Relaxed structures: InAs0.3125P0.6875/InP on GaP0.25Sb0.75(110)

Each layer is strained to the substrate's lattice, and an alloy is one quasirandom cell.

Bulk InAs0.3125P0.6875, strained in its (110) plane (5 As, 16 In and 11 P atoms), relaxed in r2SCAN+rVV10:
32
Lattice="8.4018 0 0 0 11.882 0 0 0 8.4159" pbc="T T T"
As 2.097 4.451 1.038
As 6.305 4.455 1.036
In 4.199 5.99 1.004
P 2.103 10.396 1.037
P 6.299 10.396 1.037
In 0.005 11.843 1.005
In 4.195 11.869 1.05
In 0.003 6.019 1.051
As 0.009 1.449 3.162
P 4.191 1.443 3.162
In 6.258 2.933 3.158
In 2.143 2.97 3.199
P 0.007 7.461 3.165
As 4.196 7.462 3.165
In 2.06 8.971 3.155
In 6.343 8.962 3.161
P 2.098 4.455 5.277
As 6.305 4.458 5.276
In 0.042 5.981 5.262
In 4.159 5.952 5.308
P 2.103 10.396 5.274
P 6.299 10.395 5.274
In 0 11.833 5.306
In 4.201 11.86 5.262
In 2.097 2.923 7.323
P 4.192 1.446 7.358
P 0.009 1.45 7.357
In 6.305 2.885 7.361
P 0.006 7.463 7.355
P 4.195 7.467 7.354
In 2.104 8.926 7.364
In 6.298 8.916 7.358

A superlattice of the two layers (10 As, 64 In and 54 P atoms), relaxed in r2SCAN:
128
Lattice="8.4018 0 0 0 11.882 0 0 0 33.371" pbc="T T T"
As 6.306 4.461 1.04
In 4.2 5.999 1.008
P 2.102 10.404 1.044
In 0.002 11.855 0.999
As 2.097 4.458 1.06
In 0.002 6.026 1.08
P 6.299 10.404 1.06
In 4.197 11.879 1.066
P 4.189 1.448 3.18
As 0.01 1.452 3.165
In 6.257 2.933 3.162
In 2.142 2.974 3.217
P 0.008 7.471 3.187
As 4.194 7.468 3.174
In 2.061 8.983 3.167
In 6.342 8.969 3.18
P 2.097 4.46 5.293
As 6.305 4.462 5.281
In 0.042 5.986 5.277
In 4.159 5.957 5.318
P 2.103 10.403 5.288
P 6.299 10.402 5.291
In -0.001 11.84 5.316
In 4.201 11.865 5.278
In 2.097 2.928 7.339
P 0.009 1.456 7.369
P 4.192 1.454 7.37
In 6.305 2.892 7.373
P 0.006 7.467 7.367
P 4.195 7.47 7.366
In 2.104 8.93 7.375
In 6.298 8.921 7.371
In 4.199 5.995 9.434
In 0.005 11.849 9.435
As 2.097 4.455 9.471
As 6.306 4.458 9.469
In 0.003 6.023 9.476
P 2.103 10.403 9.463
P 6.299 10.403 9.463
In 4.195 11.875 9.474
P 4.191 1.446 11.587
As 0.009 1.45 11.598
In 6.257 2.935 11.594
In 2.143 2.972 11.631
P 0.007 7.472 11.583
As 4.196 7.469 11.596
In 2.061 8.981 11.583
In 6.342 8.971 11.587
P 2.098 4.46 13.705
As 6.306 4.463 13.712
In 0.043 5.984 13.669
In 4.159 5.957 13.738
P 2.102 10.401 13.707
P 6.299 10.4 13.704
In 4.201 11.87 13.69
In 0 11.847 13.754
P 0.009 1.477 15.808
P 4.192 1.476 15.773
In 6.303 2.921 15.826
In 2.098 2.959 15.776
P 0.008 7.438 15.769
P 4.194 7.44 15.806
In 2.102 8.91 15.784
In 6.3 8.895 15.769
P 2.1 4.456 17.844
In 0.001 5.926 17.838
P 6.301 10.396 17.842
In 4.199 11.865 17.85
P 6.302 4.457 17.863
In 4.2 5.923 17.86
P 2.101 10.397 17.858
In 0.002 11.861 17.871
P 4.202 1.488 19.915
P 8.401 1.49 19.928
In 2.1 2.959 19.915
In 6.302 2.961 19.929
P 4.202 7.426 19.923
P 8.401 7.425 19.91
In 2.101 8.892 19.921
In 6.301 8.897 19.914
P 2.1 4.458 21.984
P 6.301 4.46 21.994
In 0 5.93 21.985
In 4.201 5.928 21.99
P 2.1 10.397 21.986
P 6.301 10.398 21.983
In 0 11.867 21.99
In 4.201 11.869 21.984
P 0 1.487 24.055
P 4.201 1.485 24.055
In 2.1 2.957 24.052
In 6.301 2.956 24.056
P 0 7.43 24.055
P 4.201 7.431 24.055
In 2.101 8.9 24.056
In 6.301 8.9 24.055
P 2.1 4.46 26.118
P 6.301 4.461 26.118
In 0 5.93 26.125
In 4.201 5.929 26.119
P 2.1 10.398 26.126
P 6.301 10.398 26.126
In 0 11.868 26.12
In 4.201 11.869 26.126
P 0 1.492 28.181
P 4.201 1.49 28.195
In 2.1 2.962 28.186
In 6.302 2.961 28.182
P 0 7.424 28.201
P 4.201 7.425 28.188
In 2.101 8.894 28.192
In 6.301 8.894 28.193
P 6.301 4.46 30.248
In 0 11.861 30.237
P 2.1 4.459 30.258
In 0 5.931 30.279
In 4.201 5.929 30.257
P 2.1 10.4 30.253
P 6.301 10.4 30.257
In 4.201 11.864 30.26
P 4.202 1.464 32.339
P 8.401 1.466 32.302
In 2.099 2.926 32.301
In 6.303 2.929 32.288
P 4.202 7.461 32.302
P 8.401 7.458 32.34
In 2.102 8.92 32.333
In 6.3 8.924 32.341
